Relaxed surfaces of Pt2Al3Si (Cmc21)

Miller indices refer to the conventional cell with roughly a = 11.5 Å, b = 5.8 Å, c = 5.8 Å. A slab's termination, or an adsorbate's site, needn't be the most stable one. Unless it was free, the lattice is the bulk crystal's, which may come from another functional.

A (111) slab (18 Al, 12 Pt and 6 Si atoms), relaxed in r2SCAN with the first 12 atoms held:
36
Lattice="6.5151 0 0 -2.4607 7.7674 0 0 0 24.8736" pbc="T T F"
Al 5.403 2.523 10.957
Al 4.299 6.453 11.01
Si 1.852 3.439 11.187
Pt -0.247 4.864 11.429
Pt 0.905 1.087 11.552
Pt 2.283 5.665 12.35
Pt 3.434 1.888 12.472
Al 0.144 7.169 12.631
Al 5.4 0.318 12.886
Al 4.303 4.238 12.927
Si 1.336 1.932 13.917
Al 0.582 4.364 13.87
Al 0.326 3.029 7.404
Al -0.998 6.89 7.361
Pt 2.2 1.455 7.702
Si 4.201 0.006 7.757
Pt 0.907 5.396 7.778
Pt 4.746 2.281 8.529
Pt 3.479 6.282 8.615
Al 2.698 3.805 8.763
Al 0.225 0.852 9.109
Al -1.127 4.681 9.05
Al 3.004 1.01 10.084
Si 1.352 6.303 10.057
Al 2.902 5.882 14.803
Al 4.279 2.054 14.884
Si -0.681 6.782 14.882
Pt 4.923 4.481 15.336
Pt 6.234 0.44 15.424
Pt 2.241 1.294 16.199
Pt 0.925 5.264 16.299
Al 0.166 2.79 16.478
Al 1.715 7.594 16.616
Al 2.892 3.71 16.714
Al -1.261 6.885 17.327
Si -1.225 4.462 17.874

A (311) slab (24 Al, 16 Pt and 8 Si atoms), relaxed in r2SCAN with the first 19 atoms held:
48
Lattice="8.1479 0 0 -2.2451 8.4694 0 0 0 25.4043" pbc="T T F"
Al 3.047 8.341 10.99
Al 3.162 3.848 11.138
Al -0.918 3.944 11.246
Pt 3.172 1.317 11.549
Pt 7.372 1.411 11.459
Si 0.252 7.36 11.933
Al 5.854 7.396 11.898
Pt 5.14 4.905 12.344
Pt 1.192 4.998 12.254
Al 5.263 2.376 12.552
Al 1.195 2.48 12.652
Si 3.184 6.507 12.752
Al -0.888 5.405 13.811
Al 7.375 0.912 13.959
Al 3.295 1.008 14.067
Pt 1.192 6.944 14.28
Pt 5.14 6.85 14.37
Al 1.918 4.46 14.719
Si 4.465 4.424 14.754
Si 5.151 3.501 7.748
Al 1.064 2.908 8.525
Al -1.015 6.741 8.604
Al 3.052 6.819 8.569
Pt 3.128 4.255 8.682
Pt -0.989 4.229 8.761
Si 6.584 1.8 9.027
Al 3.806 1.783 9.081
Pt 5.103 7.923 9.394
Pt 0.994 7.836 9.54
Al 1.083 5.354 9.747
Si 1.229 0.803 9.772
Al 5.124 5.41 9.83
Pt 5.388 2.039 15.071
Pt 1.191 1.968 15.157
Al -0.91 7.933 15.333
Al 3.157 8.021 15.38
Si -0.75 3.517 15.542
Al 3.305 2.593 16.47
Al 1.212 6.507 16.813
Al 5.311 6.523 16.851
Pt 5.372 3.985 17.092
Pt 1.237 3.921 17.217
Al 6.363 1.576 17.442
Si 0.871 1.472 17.606
Pt -0.815 7.599 17.782
Pt 3.301 7.577 17.773
Al 3.287 5.02 17.934
Al -0.783 5.073 17.998

A (201) slab (18 Al, 12 Pt and 6 Si atoms), relaxed in r2SCAN with the first 12 atoms held:
36
Lattice="5.6625 0 0 -2.8312 8.2919 0 0 0 25.3377" pbc="T T F"
Si -0.594 6.862 11.256
Al 2.835 3.149 11.587
Pt 1.325 5.222 11.6
Pt 1.506 0.987 11.689
Al 0.004 3.047 11.689
Al 2.327 7.614 12.009
Si 3.425 0.64 13.329
Al 2.827 5.219 13.66
Pt -1.325 7.292 13.673
Pt 4.157 3.057 13.762
Al -0.004 5.117 13.762
Al 0.504 1.392 14.082
Si 0.04 3.176 7.388
Pt 1.361 1.167 7.545
Al -0.064 7.39 7.5
Al 2.909 7.245 7.599
Pt -1.284 5.236 7.657
Al 2.52 3.509 7.849
Si 0.641 4.793 9.174
Al 2.858 1.099 9.543
Al 0.013 0.992 9.634
Pt 4.362 3.129 9.552
Pt 1.341 7.226 9.599
Al 3.356 5.55 9.937
Si 2.245 2.725 15.382
Al 2.86 7.262 15.748
Pt 4.172 1.056 15.759
Pt 1.493 5.159 15.808
Al 0.023 7.19 15.803
Al -0.542 3.444 16.178
Si 3.32 4.867 17.503
Al 0.125 1.053 17.69
Pt 1.568 3.11 17.705
Pt -1.408 7.148 17.842
Al 2.801 0.945 17.888
Al 0.18 5.222 18.085

A (210) slab (36 Al, 24 Pt and 12 Si atoms), relaxed in r2SCAN:
72
Lattice="5.8587 0 0 0 16.3089 0 0 0 25.2612" pbc="T T F"
Al 4.591 4.486 7.295
Si 4.504 12.446 7.455
Al 4.552 0.242 7.585
Al 1.371 0.261 7.555
Pt 2.936 6.324 7.59
Pt 2.902 10.511 7.596
Pt 0.027 14.44 7.567
Pt 0.017 2.329 7.693
Al 1.542 8.442 7.703
Al 4.253 8.445 7.706
Al 1.907 4.005 7.877
Si 0.995 12.113 7.963
Si 3.815 2.719 9.077
Al 4.895 10.779 9.273
Pt 2.965 0.348 9.487
Pt 2.912 12.544 9.494
Pt 5.84 4.298 9.65
Al 4.378 6.349 9.616
Al 1.431 6.363 9.607
Al 1.47 14.586 9.595
Al 4.406 14.558 9.586
Pt 5.83 8.423 9.651
Si 0.94 1.942 9.945
Al 1.958 10.144 9.957
Al 4.974 0.709 11.173
Si 3.765 8.903 11.209
Pt 2.96 2.385 11.433
Pt 5.826 10.399 11.631
Al 1.418 12.505 11.573
Al 4.373 12.521 11.585
Al 1.463 4.443 11.7
Al 4.401 4.454 11.721
Pt 2.92 6.521 11.662
Pt 5.857 14.585 11.667
Al 2.011 16.268 11.928
Si 0.88 8.036 12.059
Si 3.809 15.042 13.202
Al 4.941 6.81 13.333
Al 1.472 2.315 13.54
Pt 5.849 0.248 13.599
Al 4.392 2.326 13.561
Pt 2.927 8.493 13.594
Pt 2.897 12.679 13.631
Al 1.443 10.557 13.676
Al 4.347 10.573 13.689
Pt 0.031 4.384 13.829
Al 2.044 6.06 14.088
Si 0.836 14.175 14.052
Si 3.87 4.827 15.316
Al 4.887 12.934 15.304
Al 1.449 0.42 15.645
Pt 2.911 2.471 15.611
Pt 2.9 14.654 15.61
Al 4.36 0.406 15.655
Al 1.477 8.52 15.675
Al 4.399 8.492 15.667
Pt 0.035 6.421 15.774
Pt 5.841 10.534 15.768
Al 1.966 12.299 15.989
Si 0.885 4.05 16.184
Si 3.924 10.965 17.298
Al 4.836 2.764 17.384
Pt 2.947 4.44 17.568
Al 1.323 14.633 17.555
Al 4.471 14.636 17.558
Pt 0.007 0.445 17.671
Al 1.623 6.527 17.677
Al 4.301 6.508 17.706
Pt 2.957 8.638 17.694
Pt 5.831 12.566 17.665
Si 1.575 10.632 17.806
Al 1.662 2.283 17.966
